Relaxed structures: Fm-3m Ag(111) on F-43m BeS(110)

12 cells of Ag(111) on 5 of BeS(110), with [01-1] along [1-11]; the film is strained by −0.7% and −2.7% in the plane and +1.5% along its normal. The learned potential PET-MAD placed the film on the substrate, for up to three pairs of terminations. DFT then relaxed up to 6 Å on each side of the interface, with the rest of the substrate held and the rest of the film rigid, and the same atoms of each slab alone.

The interface (Ag60Be55S55), relaxed in r2SCAN+rVV10:
170
Lattice="-6.8798 4.8647 0 -3.4399 -9.7294 0 0 0 43.2" pbc="T T F"
S -5.162 -6.14 6.976
S -8.602 -1.275 6.976
S -5.162 -1.275 6.976
S -1.722 -1.275 6.976
S -5.162 3.59 6.976
Be -6.882 -5.204 7.467
Be -3.442 -5.204 7.467
Be -6.882 -0.339 7.467
Be -3.442 -0.339 7.467
Be -6.882 4.526 7.467
Be -5.158 -7.295 8.726
Be -8.598 -2.43 8.726
Be -5.158 -2.43 8.726
Be -1.718 -2.43 8.726
Be -5.158 2.434 8.726
S -3.438 -8.509 8.784
S -6.878 -3.645 8.784
S -3.438 -3.645 8.784
S -6.878 1.22 8.784
S -3.438 1.22 8.784
S -5.159 -6.088 10.482
Be -6.879 -4.868 10.512
Be -3.439 -4.868 10.512
S -8.599 -1.223 10.482
S -5.159 -1.223 10.482
S -1.72 -1.223 10.482
Be -6.879 -0.004 10.512
Be -3.439 -0.004 10.512
S -5.159 3.641 10.482
Be -6.879 4.861 10.512
S -3.44 -8.513 12.205
Be -5.16 -7.297 12.205
S -6.88 -3.648 12.205
S -3.44 -3.649 12.205
Be -8.6 -2.432 12.205
Be -5.16 -2.432 12.205
Be -1.72 -2.432 12.205
S -6.88 1.216 12.205
S -3.44 1.216 12.205
Be -5.16 2.432 12.205
S -5.16 -6.081 13.925
Be -6.88 -4.865 13.925
Be -3.44 -4.865 13.925
S -8.6 -1.216 13.925
S -5.16 -1.216 13.925
S -1.72 -1.216 13.925
Be -6.88 0 13.925
Be -3.44 0 13.925
Be 0 0 13.925
S -5.16 3.648 13.925
S -3.44 -8.513 15.645
Be -5.16 -7.297 15.645
S -6.88 -3.648 15.645
S -3.44 -3.649 15.645
Be -8.6 -2.432 15.645
Be -5.16 -2.432 15.645
Be -1.72 -2.432 15.645
S -6.88 1.216 15.645
S -3.44 1.216 15.645
Be -5.16 2.432 15.645
S -5.16 -6.081 17.365
Be -6.88 -4.865 17.365
Be -3.44 -4.865 17.365
S -8.6 -1.216 17.365
S -5.16 -1.216 17.365
S -1.72 -1.216 17.365
Be -6.88 0 17.365
Be -3.44 0 17.365
Be 0 0 17.365
S -5.16 3.649 17.365
S -3.44 -8.513 19.085
Be -5.16 -7.297 19.085
S -6.88 -3.648 19.085
S -3.44 -3.649 19.085
Be -8.6 -2.432 19.085
Be -5.16 -2.432 19.085
Be -1.72 -2.432 19.085
S -6.88 1.216 19.085
S -3.44 1.216 19.085
Be -5.16 2.432 19.085
S -5.16 -6.079 20.799
Be -6.881 -4.869 20.798
Be -3.441 -4.863 20.809
S -8.6 -1.213 20.793
S -5.158 -1.219 20.799
S -1.72 -1.221 20.8
Be -6.88 -0.003 20.803
Be -3.439 -0.005 20.798
Be -0.003 -0.004 20.797
S -5.163 3.645 20.794
S -3.44 -8.492 22.522
Be -5.162 -7.295 22.518
S -6.878 -3.635 22.524
Be -8.596 -2.437 22.497
Be -5.156 -2.442 22.517
Be -1.722 -2.44 22.521
S -6.889 1.215 22.542
S -3.439 1.228 22.524
Be -5.169 2.41 22.5
S -3.438 -3.648 22.554
Be -6.868 4.723 24.045
Be -6.89 -5.004 24.064
Be -3.436 -5.003 24.133
Be -6.881 -0.148 24.105
Be -3.439 -0.126 24.078
S -5.175 -6.103 24.234
S -8.601 -1.268 24.224
S -5.155 -1.235 24.214
S -1.712 -1.218 24.213
S -5.162 3.628 24.182
Ag -3.735 -3.193 26.646
Ag -8.606 -2.765 26.57
Ag -8.299 0.121 26.649
Ag -5.745 1.3 26.624
Ag -4.287 -8.824 26.661
Ag -6.595 -7.24 26.683
Ag -4.013 -5.977 26.746
Ag -8.885 -5.565 26.734
Ag -6.328 -4.352 26.695
Ag -1.164 -1.965 26.689
Ag -6.001 -1.544 26.73
Ag -3.431 -0.273 26.748
Ag -3.344 -7.482 29.036
Ag -7.942 -4.229 29.049
Ag -7.658 -1.409 29.03
Ag -7.362 1.437 29.035
Ag -5.658 -5.863 29.07
Ag -3.06 -4.649 29.053
Ag -5.352 -3.017 29.066
Ag -2.788 -1.81 29.053
Ag -5.08 -0.185 29.076
Ag -2.483 1.041 29.073
Ag -4.786 2.651 29.05
Ag -7.087 4.261 29.05
Ag -5.005 -7.333 31.414
Ag -2.425 -6.117 31.414
Ag -7.298 -5.712 31.414
Ag -4.718 -4.495 31.414
Ag -9.591 -4.09 31.414
Ag -2.138 -3.279 31.414
Ag -7.012 -2.874 31.414
Ag -4.431 -1.658 31.414
Ag -1.852 -0.441 31.414
Ag -6.725 -0.036 31.414
Ag -4.145 1.18 31.414
Ag -6.438 2.802 31.414
Ag -4.341 -8.821 33.798
Ag -6.634 -7.199 33.798
Ag -4.054 -5.983 33.798
Ag -8.928 -5.578 33.798
Ag -6.348 -4.362 33.798
Ag -3.768 -3.145 33.798
Ag -8.641 -2.74 33.798
Ag -1.188 -1.929 33.798
Ag -6.061 -1.524 33.798
Ag -3.481 -0.308 33.798
Ag -8.354 0.098 33.798
Ag -5.774 1.314 33.798
Ag -3.389 -7.477 36.196
Ag -5.682 -5.855 36.196
Ag -3.102 -4.639 36.196
Ag -7.975 -4.234 36.196
Ag -5.395 -3.018 36.196
Ag -2.815 -1.801 36.196
Ag -7.688 -1.396 36.196
Ag -0.235 -0.585 36.196
Ag -5.108 -0.18 36.196
Ag -2.529 1.036 36.196
Ag -7.402 1.442 36.196
Ag -4.822 2.658 36.196

The strained slab of Fm-3m Ag(111) alone (Ag60), relaxed in r2SCAN+rVV10:
60
Lattice="-6.8798 4.8647 0 -3.4399 -9.7294 0 0 0 23.04" pbc="T T F"
Ag -4.314 -8.842 6.782
Ag -6.607 -7.22 6.782
Ag -4.027 -6.004 6.782
Ag -8.9 -5.598 6.782
Ag -6.32 -4.382 6.782
Ag -3.74 -3.166 6.783
Ag -8.614 -2.761 6.782
Ag -1.161 -1.95 6.782
Ag -6.034 -1.544 6.782
Ag -3.454 -0.328 6.782
Ag -8.327 0.077 6.783
Ag -5.747 1.294 6.782
Ag -3.367 -7.509 9.16
Ag -5.66 -5.887 9.161
Ag -3.08 -4.671 9.16
Ag -7.953 -4.266 9.16
Ag -5.373 -3.05 9.16
Ag -2.793 -1.834 9.16
Ag -7.666 -1.428 9.16
Ag -5.087 -0.212 9.16
Ag -2.506 1.004 9.16
Ag -7.38 1.41 9.16
Ag -4.8 2.626 9.161
Ag -7.093 4.247 9.16
Ag -5.004 -7.377 11.521
Ag -2.424 -6.161 11.521
Ag -7.297 -5.756 11.521
Ag -4.718 -4.54 11.521
Ag -9.591 -4.134 11.521
Ag -2.138 -3.324 11.521
Ag -7.011 -2.918 11.521
Ag -4.431 -1.702 11.521
Ag -1.851 -0.486 11.521
Ag -6.724 -0.08 11.521
Ag -4.144 1.136 11.521
Ag -6.437 2.757 11.521
Ag -4.34 -8.865 13.905
Ag -6.634 -7.244 13.905
Ag -4.054 -6.027 13.905
Ag -8.927 -5.622 13.905
Ag -6.347 -4.406 13.905
Ag -3.767 -3.19 13.905
Ag -8.64 -2.784 13.905
Ag -1.187 -1.974 13.905
Ag -6.06 -1.568 13.905
Ag -3.48 -0.352 13.905
Ag -8.354 0.053 13.905
Ag -5.774 1.27 13.905
Ag -3.388 -7.521 16.302
Ag -5.681 -5.9 16.302
Ag -3.101 -4.683 16.302
Ag -7.974 -4.278 16.302
Ag -5.394 -3.062 16.302
Ag -2.815 -1.846 16.302
Ag -7.688 -1.44 16.302
Ag -0.235 -0.629 16.302
Ag -5.108 -0.224 16.302
Ag -2.528 0.992 16.302
Ag -7.401 1.398 16.302
Ag -4.821 2.614 16.302
